Relaxed crystal structures

Li2Nb4O11 (R-3c), relaxed in r2SCANh:
{"group": "R-3c", "cell": {"a": 6.213, "c": 36.44}, "sites": [["Li", "12c", 0, 0, 0.1471], ["Nb", "6b", 0, 0, 0], ["Nb", "18e", 0.3575, 0, 0.25], ["O", "12c", 0, 0, 0.0932], ["O", "18e", 0.7576, 0, 0.25], ["O", "36f", 0.0593, 0.2872, 0.5311]]}

Na2Ta4O11 (R-3c), relaxed in r2SCANh:
{"group": "R-3c", "cell": {"a": 6.197, "c": 36.6}, "sites": [["Na", "12c", 0, 0, 0.1655], ["Ta", "6b", 0, 0, 0], ["Ta", "18e", 0.3634, 0, 0.25], ["O", "12c", 0, 0, 0.0939], ["O", "18e", 0.7515, 0, 0.25], ["O", "36f", 0.0318, 0.2776, 0.5307]]}

Na2Nb4O11 (R-3c), relaxed in r2SCANh:
{"group": "R-3c", "cell": {"a": 6.204, "c": 36.555}, "sites": [["Na", "12c", 0, 0, 0.1652], ["Nb", "6b", 0, 0, 0], ["Nb", "18e", 0.3625, 0, 0.25], ["O", "12c", 0, 0, 0.0941], ["O", "18e", 0.7533, 0, 0.25], ["O", "36f", 0.0329, 0.2774, 0.5307]]}

K2Ta4O11 (R-3c), relaxed in r2SCANh:
{"group": "R-3c", "cell": {"a": 6.27, "c": 36.866}, "sites": [["K", "12c", 0, 0, 0.174], ["Ta", "6b", 0, 0, 0], ["Ta", "18e", 0.3654, 0, 0.25], ["O", "12c", 0, 0, 0.0935], ["O", "18e", 0.7548, 0, 0.25], ["O", "36f", 0.0386, 0.2717, 0.5316]]}

Rb2Ta4O11 (R-3c), relaxed in r2SCANh:
{"group": "R-3c", "cell": {"a": 6.315, "c": 37.118}, "sites": [["Rb", "12c", 0, 0, 0.1754], ["Ta", "6b", 0, 0, 0], ["Ta", "18e", 0.3664, 0, 0.25], ["O", "12c", 0, 0, 0.0935], ["O", "18e", 0.7557, 0, 0.25], ["O", "36f", 0.0439, 0.2681, 0.5323]]}

Na2Nb4O11 (R3c), relaxed in r2SCANh:
{"group": "R3c", "cell": {"a": 6.199, "c": 36.713}, "sites": [["Na", "6a", 0, 0, 0.1662], ["Na", "6a", 0, 0, 0.3354], ["Nb", "6a", 0, 0, 0.0033], ["Nb", "18b", 0.3646, 0.0029, 0.2513], ["O", "6a", 0, 0, 0.0926], ["O", "6a", 0, 0, 0.4049], ["O", "18b", 0.7518, -0.0011, 0.2495], ["O", "18b", 0.0299, 0.2783, 0.5297], ["O", "18b", 0.9671, 0.7222, 0.4684]]}
